Relaxed structures: PbZr0.25Sn0.75O3/SrZr0.25Sn0.75O3 on PbZr0.25Sn0.75O3(001)

Each layer is strained to the substrate's lattice, and an alloy is one ordered cell. In a superlattice, the layers' middles were held while the interfaces relaxed.

Bulk SrZr0.25Sn0.75O3, strained in its (001) plane, started from a⁻a⁻c⁻ tilts (SrZr0.25Sn0.75O3), relaxed in r2SCAN:
{"group": "P-1", "cell": {"a": 5.781, "b": 5.781, "c": 8.087, "alpha": 90.03, "beta": 90.14, "gamma": 90.0}, "sites": [["O", "2i", 0.012, 0.9343, 0.7472], ["O", "2i", 0.2217, 0.2821, 0.9655], ["O", "2i", 0.2218, 0.2792, 0.5378], ["O", "2i", 0.2787, 0.7785, 0.4631], ["O", "2i", 0.2815, 0.7777, 0.0341], ["O", "2i", 0.4843, 0.4285, 0.2511], ["Sn", "1b", 0, 0, 0.5], ["Sn", "1e", 0.5, 0.5, 0], ["Sn", "1h", 0.5, 0.5, 0.5], ["Sr", "2i", 0.0261, 0.5043, 0.2519], ["Sr", "2i", 0.4757, 0.0066, 0.7477], ["Zr", "1a", 0, 0, 0]]}

A superlattice of the two layers (72 O, 11 Pb, 18 Sn, 13 Sr and 6 Zr atoms), relaxed in r2SCAN:
120
Lattice="5.781 0 0 0 5.781 0 -0.0246 0.1203 48.7271" pbc="T T T"
O 4.134 1.269 0.204
O 4.509 4.132 0.213
Pb 2.949 0.194 2.045
O 2.558 2.745 2.046
Pb 5.715 3.04 2.048
O 0.287 5.693 2.069
O 4.184 1.304 3.803
O 4.491 4.178 3.818
Sn 0.001 0.024 4.089
Sn 2.886 2.924 4.088
O 1.345 1.554 4.393
O 1.55 4.442 4.389
Pb 2.838 0.166 6.112
O 3.275 2.801 6.11
Pb 0.043 3.016 6.101
O 5.438 5.751 6.097
O 1.322 1.61 7.895
O 1.594 4.48 7.893
Zr -0.004 0.02 8.162
Sn 2.886 2.911 8.162
O 4.178 1.341 8.432
O 4.45 4.211 8.43
O 0.334 0.044 10.231
Pb 5.738 2.849 10.218
O 2.495 2.974 10.219
Pb 2.931 5.72 10.212
O 4.158 1.311 11.945
O 4.496 4.198 11.955
Sn -0.006 0.03 12.244
Sn 2.884 2.921 12.244
O 1.272 1.643 12.532
O 1.61 4.53 12.543
Pb 2.838 0.121 14.275
O 3.273 2.867 14.269
Pb 0.03 2.992 14.269
O 5.434 5.797 14.256
O 1.351 1.596 16.047
O 1.56 4.466 16.057
Zr -0.002 0.05 16.324
Sn 2.882 2.945 16.32
O 4.185 1.367 16.582
O 4.452 4.222 16.584
Pb 2.93 0.196 18.385
O 2.527 2.796 18.383
Pb 5.71 3.01 18.374
O 0.296 5.78 18.397
O 4.499 4.204 20.137
O 4.139 1.311 20.161
Sn -0.001 0.054 20.415
Sn 2.872 2.966 20.416
O 1.306 1.624 20.735
O 1.594 4.536 20.726
Sr 2.858 0.202 22.445
O 3.275 2.868 22.434
Pb 0.038 3.014 22.425
O 5.398 5.806 22.415
O 1.3 1.671 24.212
O 1.641 4.574 24.226
Sn 2.887 2.954 24.48
Zr 5.767 5.825 24.47
O 4.15 1.352 24.75
O 4.466 4.237 24.782
O 0.364 0.141 26.514
Sr 5.732 2.809 26.515
O 2.464 3.035 26.507
Sr 2.899 5.702 26.511
O 4.154 1.351 28.213
O 4.489 4.237 28.218
Sn 2.878 2.961 28.516
Sn -0.014 5.85 28.513
O 1.267 1.681 28.814
O 1.602 4.571 28.816
Sr 2.851 0.226 30.519
O 3.289 2.876 30.526
Sr 0.023 3.106 30.515
O 5.387 5.785 30.512
O 1.269 1.707 32.279
O 1.614 4.579 32.275
Zr -0.017 0.08 32.555
Sn 2.874 2.971 32.555
O 4.134 1.363 32.834
O 4.479 4.234 32.83
O 0.362 0.155 34.599
Sr 5.726 2.836 34.595
O 2.46 3.067 34.585
Sr 2.897 5.715 34.591
O 4.148 1.371 36.292
O 4.482 4.259 36.3
Sn -0.019 0.09 36.598
Sn 2.872 2.981 36.598
O 1.262 1.702 36.895
O 1.596 4.59 36.904
Sr 2.847 0.246 38.604
O 3.284 2.894 38.61
Sr 0.018 3.126 38.601
O 5.382 5.807 38.596
O 1.266 1.729 40.363
O 1.61 4.601 40.361
Zr -0.02 0.103 40.638
Sn 2.87 2.993 40.638
O 4.13 1.386 40.918
O 4.474 4.257 40.915
O 0.358 0.18 42.681
Sr 5.722 2.86 42.676
O 2.457 3.09 42.667
Sr 2.893 5.74 42.672
O 4.142 1.394 44.378
O 4.48 4.285 44.384
Sn -0.02 0.117 44.679
Sn 2.867 3.007 44.676
O 1.256 1.73 44.973
O 1.592 4.618 44.978
Sr 2.852 0.269 46.676
O 3.278 2.929 46.682
Sr 0.011 3.16 46.676
O 5.385 5.834 46.682
O 1.301 1.709 48.411
O 1.565 4.578 48.412
Zr -0.001 0.153 48.718
Sn 2.859 3.037 48.708
